Relaxed structures from a DFT study of Ru(acac)3 adsorbed on Ru(0001) precovered with 5.0 O per nm²

They can include metastable forms and reference structures, such as a clean host or a free molecule. Learned potentials proposed many of the starting structures, and made any amorphous part.

A slab (C15H21O14Ru101), relaxed in rev-vdW-DF2 with the first 50 atoms held:
151
Lattice="13.5531 0 0 -6.7765 11.7373 0 0 0 30" pbc="T T F"
Ru 0 1.565 6
Ru 2.711 1.565 6
Ru 5.421 1.565 6
Ru 8.132 1.565 6
Ru 10.842 1.565 6
Ru -1.355 3.912 6
Ru 1.355 3.912 6
Ru 4.066 3.912 6
Ru 6.777 3.912 6
Ru 9.487 3.912 6
Ru -2.711 6.26 6
Ru 0 6.26 6
Ru 2.711 6.26 6
Ru 5.421 6.26 6
Ru 8.132 6.26 6
Ru -4.066 8.607 6
Ru -1.355 8.607 6
Ru 1.355 8.607 6
Ru 4.066 8.607 6
Ru 6.776 8.607 6
Ru -5.421 10.955 6
Ru -2.711 10.955 6
Ru 0 10.955 6
Ru 2.711 10.955 6
Ru 5.421 10.955 6
Ru 1.355 0.782 8.138
Ru 4.066 0.782 8.138
Ru 6.777 0.782 8.138
Ru 9.487 0.782 8.138
Ru 12.198 0.782 8.138
Ru 0 3.13 8.138
Ru 2.711 3.13 8.138
Ru 5.421 3.13 8.138
Ru 8.132 3.13 8.138
Ru 10.843 3.13 8.138
Ru -1.355 5.477 8.138
Ru 1.355 5.477 8.138
Ru 4.066 5.477 8.138
Ru 6.777 5.477 8.138
Ru 9.487 5.477 8.138
Ru -2.711 7.825 8.138
Ru 0 7.825 8.138
Ru 2.711 7.825 8.138
Ru 5.421 7.825 8.138
Ru 8.132 7.825 8.138
Ru -4.066 10.172 8.138
Ru -1.355 10.172 8.138
Ru 1.355 10.172 8.138
Ru 4.066 10.172 8.138
Ru 6.777 10.172 8.138
Ru 10.85 1.571 10.25
Ru 5.41 6.261 10.239
Ru -5.428 10.934 10.248
Ru -0.009 1.568 10.277
Ru 2.716 1.568 10.267
Ru 5.413 1.563 10.26
Ru 8.142 1.564 10.288
Ru -1.365 3.892 10.289
Ru 1.362 3.91 10.256
Ru 4.077 3.912 10.287
Ru 6.777 3.912 10.277
Ru 9.495 3.919 10.264
Ru -2.711 6.272 10.291
Ru 0.006 6.268 10.275
Ru 2.723 6.252 10.274
Ru 8.139 6.275 10.309
Ru -4.055 8.595 10.265
Ru -1.355 8.591 10.275
Ru 1.347 8.602 10.258
Ru 4.079 8.594 10.312
Ru 6.771 8.598 10.262
Ru 0.02 10.95 10.277
Ru -2.707 10.96 10.279
Ru 2.707 10.962 10.254
Ru 5.418 10.992 10.293
Ru 1.381 0.689 12.295
Ru 6.747 0.775 12.35
Ru 2.702 3.161 12.345
Ru -1.33 5.483 12.318
Ru 1.366 5.475 12.31
Ru 4.077 0.733 12.395
Ru 9.477 0.757 12.431
Ru 5.482 3.107 12.378
Ru 0.012 3.193 12.429
Ru 8.099 3.16 12.365
Ru 10.87 3.152 12.416
Ru 4.037 5.464 12.38
Ru 6.769 5.472 12.366
Ru 9.481 5.515 12.388
Ru 0 7.766 12.431
Ru 2.739 7.783 12.369
Ru 5.365 7.847 12.443
Ru -4.065 10.192 12.362
Ru -1.333 10.197 12.361
Ru 1.384 10.205 12.428
Ru 4.104 10.157 12.381
Ru 6.746 10.198 12.356
Ru 12.347 0.781 12.527
Ru -2.721 7.761 12.475
Ru 8.173 7.802 12.459
O 10.852 1.576 13.633
O 9.441 3.978 13.634
O 5.398 6.191 13.636
O 1.415 8.535 13.621
O -1.338 8.653 13.628
O 6.754 8.679 13.632
O -4.047 8.69 13.671
O 2.789 10.911 13.675
O 1.26 0.481 14.345
O 4.739 0.565 14.278
C 6.06 1.05 14.393
O 2.278 3.151 14.38
C -0.029 1.007 14.518
C 6.128 2.543 14.471
C 0.934 3.45 14.502
C -0.107 2.477 14.565
H 7.175 2.885 14.572
H 1.348 5.582 14.734
H -1.044 2.85 14.988
Ru 3.005 1.367 15.136
C 0.744 4.776 15.2
H -0.309 5.091 15.212
H -0.056 10.932 15.298
H 6.002 10.878 15.298
C 12.725 0.213 15.533
C 6.811 0.278 15.46
H 7.877 0.546 15.451
H 11.673 0.525 15.541
C 5.343 3.176 15.512
H 6.717 4.843 15.658
O 4.313 2.648 16.031
H 5.011 5.229 16.01
O -3.407 11.33 16.035
C 5.797 4.469 16.124
H 1.116 4.67 16.235
H 13.153 0.358 16.54
H 6.389 0.518 16.455
O 1.827 1.943 16.645
H -4.23 8.841 16.588
C -3.989 10.892 17.083
H 5.96 4.311 17.201
H -2.655 9.229 17.285
C -3.731 9.44 17.367
C 1.591 1.249 17.712
C -4.801 11.667 17.938
H -0.125 2.396 18.288
H -4.102 9.137 18.354
C 0.798 2.005 18.744
H -5.145 11.199 18.859
H 1.382 2.872 19.087
H 0.542 1.379 19.605

A slab (C15H21O14Ru101), relaxed in rev-vdW-DF2 with the first 50 atoms held:
151
Lattice="13.5531 0 0 -6.7765 11.7373 0 0 0 30" pbc="T T F"
Ru 0 1.565 6
Ru 2.711 1.565 6
Ru 5.421 1.565 6
Ru 8.132 1.565 6
Ru 10.842 1.565 6
Ru -1.355 3.912 6
Ru 1.355 3.912 6
Ru 4.066 3.912 6
Ru 6.777 3.912 6
Ru 9.487 3.912 6
Ru -2.711 6.26 6
Ru 0 6.26 6
Ru 2.711 6.26 6
Ru 5.421 6.26 6
Ru 8.132 6.26 6
Ru -4.066 8.607 6
Ru -1.355 8.607 6
Ru 1.355 8.607 6
Ru 4.066 8.607 6
Ru 6.776 8.607 6
Ru -5.421 10.955 6
Ru -2.711 10.955 6
Ru 0 10.955 6
Ru 2.711 10.955 6
Ru 5.421 10.955 6
Ru 1.355 0.782 8.138
Ru 4.066 0.782 8.138
Ru 6.777 0.782 8.138
Ru 9.487 0.782 8.138
Ru 12.198 0.782 8.138
Ru 0 3.13 8.138
Ru 2.711 3.13 8.138
Ru 5.421 3.13 8.138
Ru 8.132 3.13 8.138
Ru 10.843 3.13 8.138
Ru -1.355 5.477 8.138
Ru 1.355 5.477 8.138
Ru 4.066 5.477 8.138
Ru 6.777 5.477 8.138
Ru 9.487 5.477 8.138
Ru -2.711 7.825 8.138
Ru 0 7.825 8.138
Ru 2.711 7.825 8.138
Ru 5.421 7.825 8.138
Ru 8.132 7.825 8.138
Ru -4.066 10.172 8.138
Ru -1.355 10.172 8.138
Ru 1.355 10.172 8.138
Ru 4.066 10.172 8.138
Ru 6.777 10.172 8.138
Ru -0.004 1.563 10.247
Ru 0.003 10.961 10.227
Ru 2.704 1.558 10.27
Ru 5.433 1.575 10.293
Ru 8.121 1.562 10.289
Ru 10.854 1.566 10.255
Ru -1.36 3.907 10.307
Ru 1.354 3.913 10.274
Ru 4.083 3.915 10.271
Ru 6.775 3.92 10.284
Ru 9.499 3.916 10.253
Ru 0.008 6.24 10.252
Ru -2.704 6.257 10.297
Ru 2.711 6.258 10.296
Ru 5.425 6.281 10.301
Ru 8.137 6.27 10.28
Ru -4.075 8.606 10.259
Ru -1.365 8.614 10.257
Ru 1.358 8.614 10.273
Ru 4.056 8.603 10.267
Ru 6.786 8.598 10.272
Ru 2.705 10.948 10.279
Ru -5.41 10.963 10.276
Ru -2.704 10.962 10.287
Ru 5.417 10.969 10.309
Ru 4.02 0.783 12.338
Ru 2.704 3.129 12.32
Ru -0.032 7.78 12.308
Ru 1.401 0.716 12.374
Ru 12.204 0.724 12.44
Ru 9.511 0.751 12.367
Ru 6.815 0.861 12.395
Ru 8.066 3.067 12.391
Ru 0.003 3.187 12.377
Ru 5.446 3.15 12.432
Ru 10.825 3.151 12.435
Ru -1.324 5.484 12.413
Ru 1.391 5.471 12.417
Ru 4.115 5.483 12.357
Ru 6.765 5.497 12.372
Ru 9.515 5.458 12.436
Ru 2.655 7.828 12.396
Ru 5.423 7.841 12.433
Ru -2.664 7.857 12.357
Ru -1.362 10.176 12.363
Ru 1.347 10.205 12.368
Ru 4.025 10.205 12.376
Ru 6.778 10.215 12.373
Ru -4.028 10.27 12.384
Ru 8.14 7.843 12.488
O 0.091 1.61 13.587
O -3.918 8.714 13.631
O 3.987 8.652 13.625
O -0.025 11.006 13.608
O 10.82 1.518 13.655
O 9.396 3.856 13.654
O 8.137 6.215 13.657
O 6.749 8.729 13.669
O 1.436 6.617 14.124
O 2.559 3.144 14.387
C 0.133 7.162 14.364
C 3.728 2.479 14.5
O 4.238 5.453 14.505
C 5.007 3.149 14.622
C -0.908 6.106 14.555
C 5.218 4.557 14.724
H -1.891 6.549 14.775
H 4.396 0.415 14.859
H 2.622 0.686 15.015
H 5.793 2.536 15.075
C 3.612 1.128 15.173
Ru 2.308 5.071 15.189
H 0.969 8.983 15.199
H -0.805 8.836 15.322
C -0.681 4.957 15.41
H 6.566 6.114 15.381
C 0.143 8.281 15.383
H 7.258 4.463 15.466
H 10.74 4.573 15.556
C 6.344 5.06 15.58
H -1.77 3.128 15.663
O 0.45 4.535 15.811
C -1.861 4.19 15.94
H 3.744 1.303 16.257
O 2.48 6.713 16.327
H 0.247 7.867 16.401
H 5.992 4.981 16.627
O 3.067 3.963 16.69
H -1.849 4.247 17.04
H 3.919 8.772 17.153
C 3.123 6.816 17.43
C 3.547 4.4 17.804
C 3.307 8.234 17.894
H 2.334 8.745 17.938
H 4.895 2.784 18.215
C 3.63 5.742 18.18
C 4.067 3.316 18.71
H 3.273 2.579 18.897
H 3.794 8.287 18.875
H 4.105 5.971 19.132
H 4.423 3.716 19.665

A slab (C15H21O14Ru101), relaxed in rev-vdW-DF2 with the first 50 atoms held:
151
Lattice="13.5531 0 0 -6.7765 11.7373 0 0 0 30" pbc="T T F"
Ru 0 1.565 6
Ru 2.711 1.565 6
Ru 5.421 1.565 6
Ru 8.132 1.565 6
Ru 10.842 1.565 6
Ru -1.355 3.912 6
Ru 1.355 3.912 6
Ru 4.066 3.912 6
Ru 6.777 3.912 6
Ru 9.487 3.912 6
Ru -2.711 6.26 6
Ru 0 6.26 6
Ru 2.711 6.26 6
Ru 5.421 6.26 6
Ru 8.132 6.26 6
Ru -4.066 8.607 6
Ru -1.355 8.607 6
Ru 1.355 8.607 6
Ru 4.066 8.607 6
Ru 6.776 8.607 6
Ru -5.421 10.955 6
Ru -2.711 10.955 6
Ru 0 10.955 6
Ru 2.711 10.955 6
Ru 5.421 10.955 6
Ru 1.355 0.782 8.138
Ru 4.066 0.782 8.138
Ru 6.777 0.782 8.138
Ru 9.487 0.782 8.138
Ru 12.198 0.782 8.138
Ru 0 3.13 8.138
Ru 2.711 3.13 8.138
Ru 5.421 3.13 8.138
Ru 8.132 3.13 8.138
Ru 10.843 3.13 8.138
Ru -1.355 5.477 8.138
Ru 1.355 5.477 8.138
Ru 4.066 5.477 8.138
Ru 6.777 5.477 8.138
Ru 9.487 5.477 8.138
Ru -2.711 7.825 8.138
Ru 0 7.825 8.138
Ru 2.711 7.825 8.138
Ru 5.421 7.825 8.138
Ru 8.132 7.825 8.138
Ru -4.066 10.172 8.138
Ru -1.355 10.172 8.138
Ru 1.355 10.172 8.138
Ru 4.066 10.172 8.138
Ru 6.777 10.172 8.138
Ru 10.848 1.562 10.248
Ru 5.409 6.259 10.245
Ru 1.355 8.611 10.247
Ru -5.419 10.933 10.246
Ru -0.01 1.563 10.277
Ru 2.717 1.569 10.264
Ru 5.412 1.564 10.261
Ru 8.14 1.559 10.285
Ru -1.362 3.899 10.302
Ru 1.36 3.91 10.257
Ru 4.078 3.911 10.289
Ru 6.774 3.914 10.271
Ru 9.49 3.924 10.266
Ru -2.704 6.263 10.252
Ru 0 6.255 10.275
Ru 2.722 6.251 10.288
Ru 8.147 6.274 10.342
Ru -4.052 8.599 10.26
Ru -1.362 8.59 10.303
Ru 4.075 8.592 10.317
Ru 6.77 8.592 10.261
Ru 0.022 10.948 10.268
Ru -2.715 10.966 10.266
Ru 2.699 10.954 10.254
Ru 5.418 10.986 10.291
Ru 1.381 0.683 12.29
Ru 6.753 0.781 12.344
Ru 2.703 3.154 12.342
Ru 1.355 5.455 12.318
Ru -1.353 10.173 12.306
Ru 4.071 0.741 12.401
Ru 9.468 0.742 12.431
Ru 5.481 3.102 12.38
Ru 10.853 3.106 12.413
Ru 0.012 3.18 12.431
Ru 8.108 3.151 12.352
Ru -1.303 5.47 12.376
Ru 4.037 5.455 12.385
Ru 6.795 5.457 12.383
Ru -2.648 7.821 12.441
Ru -0.029 7.795 12.367
Ru 2.736 7.772 12.38
Ru 5.372 7.848 12.446
Ru 4.097 10.146 12.38
Ru -4.036 10.175 12.356
Ru 1.337 10.182 12.434
Ru 6.749 10.189 12.357
Ru 12.349 0.766 12.525
Ru 9.46 5.465 12.456
Ru 8.152 7.824 12.458
O 10.854 1.536 13.636
O 5.409 6.184 13.629
O 1.326 8.505 13.607
O 9.42 3.866 13.67
O -2.61 6.207 13.661
O -4.004 8.69 13.659
O 6.745 8.691 13.655
O 2.761 10.884 13.66
O 1.23 0.429 14.331
O 4.77 0.507 14.264
C 6.074 1.041 14.389
O 2.295 3.077 14.385
C -0.051 0.976 14.513
C 6.086 2.535 14.484
C 0.959 3.4 14.515
C -0.102 2.449 14.568
H 7.117 2.915 14.585
H 1.4 5.528 14.731
H -1.032 2.839 14.994
Ru 2.999 1.267 15.118
C 0.795 4.729 15.212
H -0.252 5.056 15.249
H 0.027 10.942 15.282
H 5.964 10.857 15.297
C 12.694 0.193 15.529
C 6.844 0.289 15.457
H 11.645 0.513 15.531
H 7.898 0.6 15.459
C 5.284 3.119 15.538
H 6.616 4.814 15.748
O -3.428 11.192 15.945
H 4.885 5.173 15.963
O 4.285 2.536 16.06
C 5.674 4.43 16.155
H 1.194 4.62 16.237
H 6.404 0.501 16.45
H -4.295 8.7 16.371
H 13.116 0.336 16.537
O 1.821 1.811 16.64
C -4.031 10.722 16.967
H -2.738 9.022 17.137
H 5.756 4.301 17.245
C -3.812 9.253 17.193
C 1.584 1.075 17.68
C -4.832 11.478 17.849
H -4.22 8.914 18.153
H -0.095 2.247 18.315
C 0.812 1.8 18.75
H -5.188 10.979 18.749
H 1.425 2.627 19.141
H 0.534 1.137 19.576

A slab (C15H21O14Ru101), relaxed in rev-vdW-DF2 with the first 50 atoms held:
151
Lattice="13.5531 0 0 -6.7765 11.7373 0 0 0 30" pbc="T T F"
Ru 0 1.565 6
Ru 2.711 1.565 6
Ru 5.421 1.565 6
Ru 8.132 1.565 6
Ru 10.842 1.565 6
Ru -1.355 3.912 6
Ru 1.355 3.912 6
Ru 4.066 3.912 6
Ru 6.777 3.912 6
Ru 9.487 3.912 6
Ru -2.711 6.26 6
Ru 0 6.26 6
Ru 2.711 6.26 6
Ru 5.421 6.26 6
Ru 8.132 6.26 6
Ru -4.066 8.607 6
Ru -1.355 8.607 6
Ru 1.355 8.607 6
Ru 4.066 8.607 6
Ru 6.776 8.607 6
Ru -5.421 10.955 6
Ru -2.711 10.955 6
Ru 0 10.955 6
Ru 2.711 10.955 6
Ru 5.421 10.955 6
Ru 1.355 0.782 8.138
Ru 4.066 0.782 8.138
Ru 6.777 0.782 8.138
Ru 9.487 0.782 8.138
Ru 12.198 0.782 8.138
Ru 0 3.13 8.138
Ru 2.711 3.13 8.138
Ru 5.421 3.13 8.138
Ru 8.132 3.13 8.138
Ru 10.843 3.13 8.138
Ru -1.355 5.477 8.138
Ru 1.355 5.477 8.138
Ru 4.066 5.477 8.138
Ru 6.777 5.477 8.138
Ru 9.487 5.477 8.138
Ru -2.711 7.825 8.138
Ru 0 7.825 8.138
Ru 2.711 7.825 8.138
Ru 5.421 7.825 8.138
Ru 8.132 7.825 8.138
Ru -4.066 10.172 8.138
Ru -1.355 10.172 8.138
Ru 1.355 10.172 8.138
Ru 4.066 10.172 8.138
Ru 6.777 10.172 8.138
Ru 10.843 1.559 10.238
Ru 5.41 6.258 10.243
Ru -5.424 10.938 10.247
Ru -0.013 1.564 10.283
Ru 2.717 1.567 10.267
Ru 5.413 1.561 10.26
Ru 8.146 1.552 10.275
Ru -1.355 3.908 10.281
Ru 1.364 3.91 10.253
Ru 4.08 3.914 10.286
Ru 6.772 3.92 10.276
Ru 9.489 3.923 10.292
Ru 2.722 6.249 10.277
Ru -2.701 6.264 10.255
Ru 0 6.258 10.29
Ru 8.133 6.269 10.324
Ru -4.05 8.592 10.28
Ru -1.36 8.591 10.281
Ru 1.355 8.602 10.256
Ru 4.078 8.593 10.311
Ru 6.77 8.594 10.26
Ru 0.019 10.946 10.274
Ru -2.705 10.962 10.27
Ru 2.708 10.968 10.254
Ru 5.419 10.991 10.291
Ru 1.383 0.692 12.297
Ru 6.749 0.762 12.338
Ru 2.71 3.16 12.343
Ru 8.117 3.171 12.323
Ru 1.357 5.475 12.317
Ru 4.083 0.731 12.391
Ru 9.465 0.78 12.437
Ru 5.472 3.102 12.372
Ru 10.848 3.13 12.352
Ru 0.025 3.195 12.428
Ru -1.337 5.426 12.373
Ru 6.853 5.431 12.402
Ru 9.434 5.403 12.413
Ru 4.036 5.458 12.381
Ru 0.023 7.795 12.426
Ru 2.746 7.78 12.369
Ru 8.14 7.836 12.449
Ru 5.373 7.854 12.438
Ru -4.061 10.184 12.357
Ru -1.336 10.183 12.358
Ru 1.382 10.199 12.434
Ru 4.103 10.16 12.379
Ru 6.748 10.196 12.355
Ru 12.359 0.776 12.55
Ru -2.706 7.801 12.5
O 10.837 1.641 13.625
O 5.429 6.171 13.596
O 1.441 8.536 13.634
O -2.709 6.063 13.655
O -4.086 8.7 13.673
O -1.295 8.671 13.653
O 6.728 8.689 13.653
O 2.786 10.927 13.666
O 4.759 0.564 14.269
O 1.27 0.495 14.351
C 6.085 1.034 14.381
C 6.172 2.528 14.435
O 2.293 3.159 14.375
C -0.021 1.022 14.519
H 7.23 2.862 14.524
C 0.949 3.461 14.501
C -0.096 2.493 14.567
H 1.363 5.597 14.715
H -1.031 2.872 14.99
Ru 3.027 1.376 15.124
C 0.769 4.79 15.195
H -0.282 5.105 15.23
H -0.057 10.919 15.307
H 6.001 10.897 15.303
H 7.893 0.518 15.447
C 12.729 0.234 15.535
C 6.824 0.265 15.458
H 11.678 0.55 15.54
C 5.396 3.175 15.475
H 6.775 4.839 15.608
O 4.358 2.659 15.993
H 5.078 5.226 16.002
O -3.394 11.329 16.012
C 5.864 4.462 16.089
H 1.169 4.688 16.221
H 6.403 0.522 16.45
H 13.154 0.378 16.543
H -4.251 8.843 16.511
O 1.864 1.953 16.643
C -3.992 10.882 17.046
H 6.052 4.291 17.161
H -2.683 9.198 17.239
C -3.757 9.422 17.309
C 1.612 1.245 17.698
C -4.803 11.654 17.906
H -0.091 2.406 18.282
H -4.146 9.107 18.284
C 0.824 1.996 18.737
H -5.161 11.176 18.817
H 1.417 2.85 19.097
H 0.555 1.36 19.588

A slab (C15H21O14Ru101, net moment 1.3 μB), relaxed in rev-vdW-DF2 with the first 50 atoms held:
151
Lattice="13.5531 0 0 -6.7765 11.7373 0 0 0 30" pbc="T T F"
Ru 0 1.565 6
Ru 2.711 1.565 6
Ru 5.421 1.565 6
Ru 8.132 1.565 6
Ru 10.842 1.565 6
Ru -1.355 3.912 6
Ru 1.355 3.912 6
Ru 4.066 3.912 6
Ru 6.777 3.912 6
Ru 9.487 3.912 6
Ru -2.711 6.26 6
Ru 0 6.26 6
Ru 2.711 6.26 6
Ru 5.421 6.26 6
Ru 8.132 6.26 6
Ru -4.066 8.607 6
Ru -1.355 8.607 6
Ru 1.355 8.607 6
Ru 4.066 8.607 6
Ru 6.776 8.607 6
Ru -5.421 10.955 6
Ru -2.711 10.955 6
Ru 0 10.955 6
Ru 2.711 10.955 6
Ru 5.421 10.955 6
Ru 1.355 0.782 8.138
Ru 4.066 0.782 8.138
Ru 6.777 0.782 8.138
Ru 9.487 0.782 8.138
Ru 12.198 0.782 8.138
Ru 0 3.13 8.138
Ru 2.711 3.13 8.138
Ru 5.421 3.13 8.138
Ru 8.132 3.13 8.138
Ru 10.843 3.13 8.138
Ru -1.355 5.477 8.138
Ru 1.355 5.477 8.138
Ru 4.066 5.477 8.138
Ru 6.777 5.477 8.138
Ru 9.487 5.477 8.138
Ru -2.711 7.825 8.138
Ru 0 7.825 8.138
Ru 2.711 7.825 8.138
Ru 5.421 7.825 8.138
Ru 8.132 7.825 8.138
Ru -4.066 10.172 8.138
Ru -1.355 10.172 8.138
Ru 1.355 10.172 8.138
Ru 4.066 10.172 8.138
Ru 6.777 10.172 8.138
Ru 0.006 1.562 10.239
Ru 8.146 6.248 10.243
Ru -2.713 10.961 10.234
Ru 2.72 1.541 10.307
Ru 5.42 1.548 10.267
Ru 10.85 1.544 10.293
Ru 8.129 1.556 10.255
Ru -1.331 3.919 10.293
Ru 1.341 3.922 10.296
Ru 4.076 3.923 10.278
Ru 6.776 3.919 10.296
Ru 9.485 3.936 10.301
Ru -2.715 6.249 10.259
Ru 0.003 6.243 10.292
Ru 2.709 6.276 10.257
Ru 5.427 6.256 10.303
Ru -4.065 8.608 10.308
Ru -1.361 8.618 10.285
Ru 1.38 8.597 10.283
Ru 4.055 8.602 10.257
Ru 6.782 8.593 10.285
Ru -5.405 10.959 10.288
Ru -0.011 10.975 10.306
Ru 2.725 10.961 10.284
Ru 5.412 10.963 10.294
Ru 2.725 3.108 12.313
Ru 10.842 3.147 12.317
Ru 0.022 7.888 12.322
Ru 1.301 10.147 12.327
Ru 6.839 10.141 12.331
Ru 9.574 0.747 12.4
Ru 12.13 0.739 12.401
Ru 1.387 0.767 12.378
Ru 4.022 0.796 12.447
Ru 6.801 0.775 12.444
Ru 0.009 3.211 12.405
Ru 5.402 3.216 12.398
Ru 8.173 3.163 12.374
Ru -1.268 5.428 12.411
Ru 1.293 5.431 12.409
Ru 4.137 5.412 12.398
Ru 6.711 5.445 12.398
Ru 9.475 5.425 12.449
Ru -2.679 7.843 12.378
Ru 5.453 7.838 12.381
Ru 8.098 7.909 12.406
Ru -4.123 10.12 12.401
Ru -1.281 10.098 12.406
Ru 4.073 10.257 12.403
Ru 2.669 7.85 12.451
O -0.019 1.567 13.566
O 8.257 1.599 13.614
O 5.406 1.66 13.626
O 2.715 6.151 13.585
O -2.624 6.275 13.59
O 8.039 6.312 13.602
O 4.127 8.678 13.603
O -2.697 10.835 13.595
H 5.87 4.507 15.085
H 2.901 10.638 15.434
H -5.021 11.415 15.355
H 10.688 0.378 15.467
H -4.372 9.751 15.521
H 6.214 11.689 15.564
H 4.216 4.732 15.682
C 5.235 4.457 15.989
C -4.954 10.542 16.016
C 3.605 11.231 16.039
C 6.084 10.755 16.111
H 5.26 3.424 16.357
C 7.25 10.021 16.412
C 4.773 10.377 16.437
O 5.436 6.661 16.776
H -4.402 10.824 16.927
H 3.063 11.549 16.944
C 5.747 5.439 16.998
O 7.271 8.896 17.032
O 4.449 9.313 17.093
H 6.768 3.921 18.096
C 6.554 4.988 18.065
Ru 5.738 8.159 18.071
C 7.164 5.789 19.032
O 4.206 7.416 19.106
O 7.007 7.064 19.159
O 6.024 9.668 19.345
H 8.158 4.093 19.949
H 9.115 5.602 19.878
H 1.677 7.275 19.914
C 8.109 5.185 20.034
C 3.681 7.985 20.133
C 5.263 9.92 20.351
H 12.463 0.277 20.464
C 2.469 7.279 20.678
C 4.148 9.162 20.741
H 2.719 6.23 20.89
H 7.797 5.462 21.051
C 5.661 11.142 21.134
H 6.679 11.009 21.528
H 2.088 7.755 21.589
H 3.598 9.513 21.612
H 4.976 11.342 21.965

A slab (C15H21O14Ru101), relaxed in rev-vdW-DF2 with the first 50 atoms held:
151
Lattice="13.5531 0 0 -6.7765 11.7373 0 0 0 30" pbc="T T F"
Ru 0 1.565 6
Ru 2.711 1.565 6
Ru 5.421 1.565 6
Ru 8.132 1.565 6
Ru 10.842 1.565 6
Ru -1.355 3.912 6
Ru 1.355 3.912 6
Ru 4.066 3.912 6
Ru 6.777 3.912 6
Ru 9.487 3.912 6
Ru -2.711 6.26 6
Ru 0 6.26 6
Ru 2.711 6.26 6
Ru 5.421 6.26 6
Ru 8.132 6.26 6
Ru -4.066 8.607 6
Ru -1.355 8.607 6
Ru 1.355 8.607 6
Ru 4.066 8.607 6
Ru 6.776 8.607 6
Ru -5.421 10.955 6
Ru -2.711 10.955 6
Ru 0 10.955 6
Ru 2.711 10.955 6
Ru 5.421 10.955 6
Ru 1.355 0.782 8.138
Ru 4.066 0.782 8.138
Ru 6.777 0.782 8.138
Ru 9.487 0.782 8.138
Ru 12.198 0.782 8.138
Ru 0 3.13 8.138
Ru 2.711 3.13 8.138
Ru 5.421 3.13 8.138
Ru 8.132 3.13 8.138
Ru 10.843 3.13 8.138
Ru -1.355 5.477 8.138
Ru 1.355 5.477 8.138
Ru 4.066 5.477 8.138
Ru 6.777 5.477 8.138
Ru 9.487 5.477 8.138
Ru -2.711 7.825 8.138
Ru 0 7.825 8.138
Ru 2.711 7.825 8.138
Ru 5.421 7.825 8.138
Ru 8.132 7.825 8.138
Ru -4.066 10.172 8.138
Ru -1.355 10.172 8.138
Ru 1.355 10.172 8.138
Ru 4.066 10.172 8.138
Ru 6.777 10.172 8.138
Ru 8.12 1.572 10.241
Ru 4.061 8.597 10.247
Ru 0.004 1.554 10.262
Ru 2.698 1.565 10.268
Ru 5.438 1.569 10.294
Ru 10.843 1.566 10.279
Ru -1.349 3.913 10.275
Ru 1.355 3.902 10.278
Ru 4.061 3.911 10.26
Ru 6.784 3.903 10.302
Ru 9.489 3.908 10.258
Ru -2.712 6.271 10.26
Ru 0.024 6.25 10.259
Ru 2.719 6.272 10.298
Ru 5.424 6.278 10.287
Ru 8.138 6.267 10.303
Ru -4.069 8.608 10.254
Ru -1.356 8.591 10.284
Ru 1.365 8.6 10.264
Ru 6.78 8.604 10.268
Ru -2.723 10.944 10.294
Ru 2.699 10.944 10.327
Ru 5.424 10.947 10.305
Ru -5.416 10.955 10.256
Ru 0.008 10.967 10.257
Ru 12.136 0.771 12.326
Ru 2.682 3.087 12.322
Ru 4.075 5.501 12.333
Ru 9.565 0.722 12.421
Ru 1.352 0.785 12.353
Ru 4.068 0.775 12.359
Ru 6.783 0.793 12.413
Ru -0.036 3.091 12.371
Ru 5.418 3.135 12.391
Ru 8.126 3.115 12.419
Ru 10.894 3.127 12.376
Ru 1.375 5.442 12.395
Ru -1.291 5.509 12.365
Ru 6.776 5.485 12.377
Ru 9.51 5.497 12.355
Ru -2.646 7.795 12.38
Ru -0.068 7.78 12.378
Ru 2.728 7.815 12.416
Ru 5.439 7.834 12.411
Ru 8.157 7.774 12.444
Ru -4.003 10.177 12.447
Ru -1.378 10.174 12.351
Ru 1.331 10.176 12.43
Ru 4.071 10.265 12.419
Ru 6.771 10.21 12.46
O 9.539 3.975 13.616
O 1.279 8.53 13.604
O 4.072 8.679 13.638
O 8.2 1.525 13.65
O -3.946 8.527 13.661
O 6.788 8.568 13.675
O -0.113 10.945 13.661
O -5.39 11.063 13.677
H 3.866 0.159 14.222
H 7.219 5.992 14.161
O 0.763 5.588 14.3
C 4.149 2.398 14.448
O 2.88 2.868 14.395
C -0.575 5.131 14.385
O 4.216 5.464 14.44
H -1.722 3.305 14.541
C -0.667 3.635 14.458
C 5.328 4.688 14.461
C 5.298 3.249 14.56
C 4.242 0.983 14.927
C 6.571 5.394 14.916
H 6.196 2.782 14.974
H 5.261 0.696 15.211
Ru 2.415 4.712 15.209
H -1.227 6.98 15.314
H 7.287 4.703 15.378
H 12.263 1.284 15.535
C 0.077 2.966 15.504
H -2.389 5.628 15.45
C -1.322 5.895 15.464
H 6.284 6.211 15.597
H 0.438 0.866 15.662
H 3.534 0.859 15.764
C -0.33 1.596 15.968
O 1.045 3.508 16.124
O 2.219 6.517 16.081
H 3.546 8.946 16.208
H -0.901 5.64 16.455
O 3.634 4.067 16.654
C 3.081 6.999 16.889
H 1.972 8.828 17.007
H -0.386 1.582 17.066
C 3.014 8.489 17.06
C 4.219 4.859 17.502
C 4.047 6.237 17.589
H 5.897 3.572 17.853
H 3.483 8.823 17.994
H 4.658 6.768 18.318
C 5.156 4.141 18.435
H 4.59 3.412 19.033
H 5.675 4.833 19.109
